Relaxed structures from a DFT study of Si on B's site next to interstitial H in BN (P63/mmc); at the measured lattice

They can include metastable forms, forms that only their symmetry keeps from distorting, and reference structures, such as a clean host or a free molecule. Many lattices were held, and may come from another functional. Learned potentials proposed many of the starting structures, and made any amorphous part.

A supercell with the defect (47 B, 1 H, 48 N and 1 Si atoms), relaxed in r2SCAN:
97
Lattice="7.512 0 6.661 -7.512 0 6.661 0 -8.6741 -6.661" pbc="T T T"
N -1.241 -7.936 -4.954
N 1.258 -7.941 -4.972
B 0.009 -7.217 -4.939
B -3.767 -7.944 -1.681
B -1.263 -7.945 -1.694
B 1.241 -7.944 -1.681
N -2.514 -7.222 -1.706
N -0.01 -7.222 -1.706
B -2.515 -5.774 -1.709
B -0.01 -5.774 -1.709
N -1.262 -5.052 -1.728
N 1.246 -5.052 -1.694
N -0.008 -2.882 -1.71
B 3.747 -7.941 -1.617
N 2.495 -7.22 -1.65
B 2.497 -5.774 -1.63
N -2.611 -5.851 1.378
N 0.13 -5.851 1.368
N -1.24 -3.474 1.352
B -2.531 -7.271 1.492
B 0.052 -7.271 1.488
B -3.799 -5.07 1.496
B 1.32 -5.071 1.49
N 1.262 -3.612 1.547
B -2.508 -2.832 1.476
B 0.028 -2.832 1.474
N -3.771 -7.98 1.591
N -1.24 -7.954 1.554
N 1.29 -7.98 1.586
B -5.009 -7.229 1.63
B 2.529 -7.228 1.627
N -5.034 -5.783 1.609
N 2.553 -5.783 1.605
N -3.743 -3.612 1.551
B 2.513 -2.894 1.648
N -2.503 -1.404 1.578
N 0.022 -1.405 1.578
B -1.24 -0.698 1.617
B 1.27 -0.704 1.649
N 3.772 -7.941 1.689
B 5.023 -7.217 1.722
B -6.267 -5.053 1.697
B 3.788 -5.053 1.696
N 3.769 -3.61 1.703
N 2.508 -1.451 1.666
N 5.027 -5.776 1.756
B 6.272 -5.051 1.761
Si -1.238 -5.054 1.906
H -1.237 -5.034 3.347
B 6.249 -3.607 4.948
B 1.239 -7.941 5.046
N 2.493 -7.22 5.013
B 2.489 -5.774 5.033
N 3.742 -5.052 4.969
B -6.269 -3.606 4.972
B 3.743 -3.606 4.973
N -5.015 -2.884 5.009
N 2.491 -2.884 5.009
N 4.996 -2.882 4.953
B -5.018 -1.438 4.995
B -2.513 -1.442 5.045
B -0.013 -1.442 5.046
B 2.492 -1.438 4.996
B 4.997 -1.437 4.984
N -3.764 -0.717 4.994
N -1.262 -0.718 5.014
N 1.24 -0.717 4.996
N 3.746 -0.713 4.995
N 6.25 -0.712 5.011
B -1.263 -7.942 5.107
N -2.513 -7.217 5.142
N -0.011 -7.217 5.146
N -3.762 -5.053 5.134
N 1.237 -5.053 5.136
B -3.765 -3.607 5.102
B 1.239 -3.607 5.102
N -2.511 -2.887 5.145
N -0.013 -2.887 5.143
B -2.512 -5.773 5.262
B -0.014 -5.773 5.265
B -1.263 -3.61 5.267
N -1.263 -5.052 5.445
B 2.519 -2.894 8.309
N 2.523 -1.451 8.326
N 0.012 -1.445 8.349
B -3.754 -0.74 8.318
B -1.24 -0.722 8.315
B 1.274 -0.74 8.315
B 3.762 -0.704 8.309
N 0.003 -5.775 8.416
N -1.241 -3.607 8.42
N 1.262 -3.609 8.363
B -2.491 -2.887 8.389
B 0.011 -2.887 8.388
N -2.493 -1.445 8.351
B -0.011 -1.437 11.644
N 1.242 -0.712 11.654

A supercell with the defect (47 B, 1 H, 48 N and 1 Si atoms), relaxed in HSE06:
97
Lattice="7.512 0 6.661 -7.512 0 6.661 0 -8.6741 -6.661" pbc="T T T"
N -1.242 -7.935 -4.963
N 1.258 -7.94 -4.978
B 0.008 -7.216 -4.95
B -3.766 -7.945 -1.677
B -1.262 -7.945 -1.688
B 1.241 -7.945 -1.677
N -2.514 -7.222 -1.699
N -0.009 -7.222 -1.699
B -2.515 -5.775 -1.701
B -0.01 -5.775 -1.701
N -1.262 -5.052 -1.72
N 1.246 -5.052 -1.687
N -0.008 -2.882 -1.702
B 3.747 -7.941 -1.617
N 2.496 -7.22 -1.648
B 2.497 -5.775 -1.628
N -2.614 -5.852 1.393
N 0.133 -5.853 1.383
N -1.241 -3.471 1.371
B -2.532 -7.272 1.5
B 0.052 -7.272 1.495
B -3.801 -5.07 1.505
B 1.32 -5.07 1.497
B -2.509 -2.831 1.488
B 0.028 -2.831 1.486
N -3.772 -7.98 1.592
N -1.241 -7.954 1.558
N 1.29 -7.98 1.588
B -5.01 -7.228 1.629
B 2.529 -7.228 1.625
N -5.036 -5.783 1.609
N 2.553 -5.783 1.604
N -3.744 -3.612 1.559
N 1.262 -3.612 1.554
B 2.513 -2.894 1.646
N -2.504 -1.403 1.583
N 0.022 -1.404 1.583
B -1.241 -0.697 1.618
B 1.27 -0.703 1.647
N 3.772 -7.94 1.683
B 5.022 -7.217 1.712
N 5.027 -5.775 1.741
B -6.269 -5.053 1.689
B 3.788 -5.053 1.688
B 6.271 -5.051 1.745
N 3.769 -3.609 1.696
N 2.507 -1.451 1.663
Si -1.238 -5.054 1.915
H -1.229 -5.038 3.355
B 1.24 -7.941 5.045
N 2.493 -7.22 5.015
B 2.49 -5.775 5.035
N 3.742 -5.052 4.976
B -6.269 -3.606 4.979
B 3.744 -3.607 4.979
B 6.25 -3.607 4.957
N -5.014 -2.884 5.012
N 2.491 -2.884 5.011
N 4.997 -2.882 4.96
B -5.018 -1.438 4.998
B -2.513 -1.442 5.045
B -0.012 -1.442 5.045
B 2.493 -1.438 4.999
B 4.997 -1.437 4.988
N -3.764 -0.717 4.997
N -1.262 -0.718 5.016
N 1.241 -0.717 4.998
N 3.746 -0.713 4.997
N 6.25 -0.712 5.012
B -1.262 -7.942 5.101
N -2.513 -7.217 5.135
N -0.011 -7.217 5.137
N -3.761 -5.053 5.128
N 1.238 -5.053 5.13
B -3.765 -3.607 5.098
B 1.24 -3.607 5.098
N -2.511 -2.887 5.138
N -0.013 -2.887 5.136
B -2.512 -5.774 5.25
B -0.014 -5.773 5.252
B -1.263 -3.61 5.255
N -1.262 -5.053 5.425
B 2.518 -2.894 8.309
N 2.522 -1.451 8.324
N -2.494 -1.445 8.345
N 0.012 -1.445 8.345
B -3.755 -0.74 8.314
B -1.24 -0.722 8.312
B 1.274 -0.74 8.313
B 3.761 -0.703 8.308
N 0.002 -5.775 8.402
N -1.241 -3.607 8.407
N 1.261 -3.609 8.358
B -2.492 -2.887 8.379
B 0.01 -2.887 8.379
B -0.01 -1.437 11.648
N 1.242 -0.713 11.657

A supercell with the defect (47 B, 1 H, 48 N and 1 Si atoms), relaxed in PBEsol:
97
Lattice="7.512 0 6.661 -7.512 0 6.661 0 -8.6741 -6.661" pbc="T T T"
N -1.238 -7.936 -4.951
N 1.262 -7.94 -4.972
B 0.012 -7.217 -4.936
B -3.77 -7.945 -1.678
B -1.266 -7.946 -1.693
B 1.238 -7.945 -1.679
N -2.517 -7.223 -1.707
N -0.013 -7.223 -1.707
B -2.518 -5.775 -1.712
B -0.013 -5.775 -1.713
N -1.265 -5.053 -1.736
N 1.243 -5.052 -1.694
N -0.011 -2.882 -1.714
B 3.744 -7.942 -1.608
N 2.492 -7.221 -1.644
B 2.494 -5.775 -1.623
N 0.134 -5.852 1.348
N -1.237 -3.472 1.325
N -2.609 -5.851 1.36
N -1.237 -7.953 1.541
B -2.527 -7.272 1.475
B 0.053 -7.272 1.47
B -3.796 -5.069 1.479
B 1.323 -5.069 1.471
N -3.74 -3.612 1.536
N 1.265 -3.612 1.531
B -2.506 -2.832 1.454
B 0.033 -2.832 1.452
N -3.768 -7.98 1.578
N 1.293 -7.98 1.574
B -5.005 -7.228 1.621
B 2.531 -7.228 1.619
N -5.032 -5.782 1.597
N 2.556 -5.782 1.594
B 2.516 -2.894 1.643
N -2.501 -1.403 1.562
N 0.025 -1.404 1.564
B -1.237 -0.698 1.606
B 1.274 -0.703 1.643
N 3.775 -7.94 1.689
B 5.025 -7.217 1.726
B -6.264 -5.053 1.696
B 3.79 -5.053 1.696
N 3.771 -3.609 1.705
N 2.511 -1.451 1.663
N 5.03 -5.775 1.763
B 6.275 -5.051 1.77
Si -1.234 -5.051 1.906
H -1.23 -5.024 3.369
B 6.246 -3.608 4.943
N 4.993 -2.883 4.949
N 2.49 -7.221 5.021
B 2.486 -5.775 5.043
N 3.738 -5.053 4.97
B -6.272 -3.607 4.972
B 3.74 -3.607 4.973
N -5.017 -2.885 5.013
N 2.487 -2.885 5.014
B -5.021 -1.439 4.999
B 2.489 -1.439 5
B 4.994 -1.437 4.985
N -3.767 -0.718 4.999
N -1.265 -0.719 5.022
N 1.237 -0.718 5
N 3.743 -0.713 4.997
N 6.247 -0.712 5.015
B -1.266 -7.943 5.12
B 1.236 -7.941 5.056
N -3.765 -5.054 5.148
B -3.769 -3.608 5.115
B 1.236 -3.608 5.116
B -2.517 -1.442 5.056
B -0.016 -1.443 5.056
N -2.516 -7.218 5.157
N -0.014 -7.218 5.162
N 1.234 -5.054 5.152
N -2.515 -2.887 5.162
N -0.016 -2.887 5.16
B -2.516 -5.775 5.278
B -0.017 -5.775 5.282
B -1.266 -3.61 5.283
N -1.266 -5.053 5.452
B 2.522 -2.894 8.305
N 2.526 -1.451 8.323
B -3.751 -0.74 8.314
B -1.237 -0.721 8.313
B 1.277 -0.74 8.311
B 3.764 -0.704 8.303
N 0.006 -5.775 8.422
N -1.238 -3.607 8.429
N 1.265 -3.609 8.366
B -2.489 -2.886 8.395
B 0.014 -2.886 8.394
N -2.49 -1.444 8.353
N 0.015 -1.444 8.352
B -0.014 -1.437 11.645
N 1.239 -0.713 11.657

A supercell with the defect (47 B, 1 H, 48 N and 1 Si atoms), relaxed in RPBE:
97
Lattice="7.512 0 6.661 -7.512 0 6.661 0 -8.6741 -6.661" pbc="T T T"
N 1.259 -7.94 -4.955
N -1.24 -7.936 -4.938
B 0.01 -7.217 -4.922
B -3.768 -7.946 -1.69
B -1.264 -7.946 -1.704
B 1.24 -7.946 -1.695
N -2.516 -7.223 -1.715
N -0.011 -7.223 -1.718
N 2.494 -7.221 -1.663
B -2.516 -5.775 -1.719
B -0.011 -5.775 -1.721
N -1.263 -5.053 -1.74
N 1.246 -5.053 -1.708
N -0.009 -2.883 -1.723
B 3.746 -7.941 -1.628
B 2.496 -5.775 -1.642
N 0.131 -5.851 1.343
N -1.24 -3.473 1.324
N -2.609 -5.85 1.366
B -2.529 -7.27 1.493
B 0.051 -7.27 1.482
B -3.797 -5.069 1.498
B 1.32 -5.069 1.484
N 1.262 -3.612 1.548
B -2.507 -2.832 1.471
B 0.029 -2.832 1.467
N -3.77 -7.979 1.6
N -1.239 -7.952 1.557
N 1.29 -7.979 1.592
B -5.007 -7.227 1.642
B 2.529 -7.227 1.637
N -5.033 -5.782 1.62
N 2.553 -5.782 1.613
N -3.741 -3.612 1.557
N -2.503 -1.404 1.585
N 0.022 -1.404 1.585
B -1.239 -0.698 1.626
N 3.772 -7.94 1.705
B 5.023 -7.217 1.74
B -6.266 -5.052 1.712
B 3.788 -5.052 1.711
N 3.769 -3.608 1.718
B 2.513 -2.894 1.659
N 2.508 -1.451 1.681
B 1.271 -0.704 1.662
N 5.027 -5.775 1.775
B 6.272 -5.05 1.779
Si -1.234 -5.05 1.908
H -1.222 -5.023 3.355
B 6.248 -3.608 4.937
N 4.995 -2.883 4.94
B 1.238 -7.942 5.039
N 2.491 -7.221 5.005
B 2.488 -5.775 5.026
N 3.74 -5.053 4.959
B -6.27 -3.607 4.959
B 3.742 -3.607 4.962
N -5.015 -2.885 4.997
N 2.489 -2.885 4.998
B -5.019 -1.439 4.984
B -2.515 -1.443 5.039
B -0.014 -1.443 5.038
B 2.491 -1.439 4.984
B 4.996 -1.437 4.971
N -3.765 -0.718 4.984
N -1.263 -0.719 5.006
N 1.239 -0.719 4.984
N 3.745 -0.713 4.981
N 6.249 -0.712 4.999
B -1.264 -7.943 5.101
N -2.514 -7.218 5.137
N -0.012 -7.218 5.144
N -3.762 -5.054 5.128
N 1.236 -5.054 5.134
B -3.766 -3.608 5.096
B 1.238 -3.608 5.097
N -2.512 -2.888 5.143
N -0.015 -2.888 5.141
B -2.514 -5.774 5.263
B -0.015 -5.774 5.268
B -1.264 -3.611 5.27
N -1.264 -5.054 5.455
B 2.521 -2.894 8.323
N 2.524 -1.451 8.341
B -3.753 -0.739 8.331
B -1.239 -0.721 8.326
B 1.275 -0.739 8.327
B 3.762 -0.704 8.323
N 0.004 -5.775 8.434
N -1.24 -3.606 8.436
N 1.263 -3.608 8.379
B -2.491 -2.886 8.404
B 0.012 -2.886 8.403
N -2.493 -1.444 8.365
N 0.013 -1.444 8.362
B -0.012 -1.437 11.632
N 1.241 -0.713 11.643
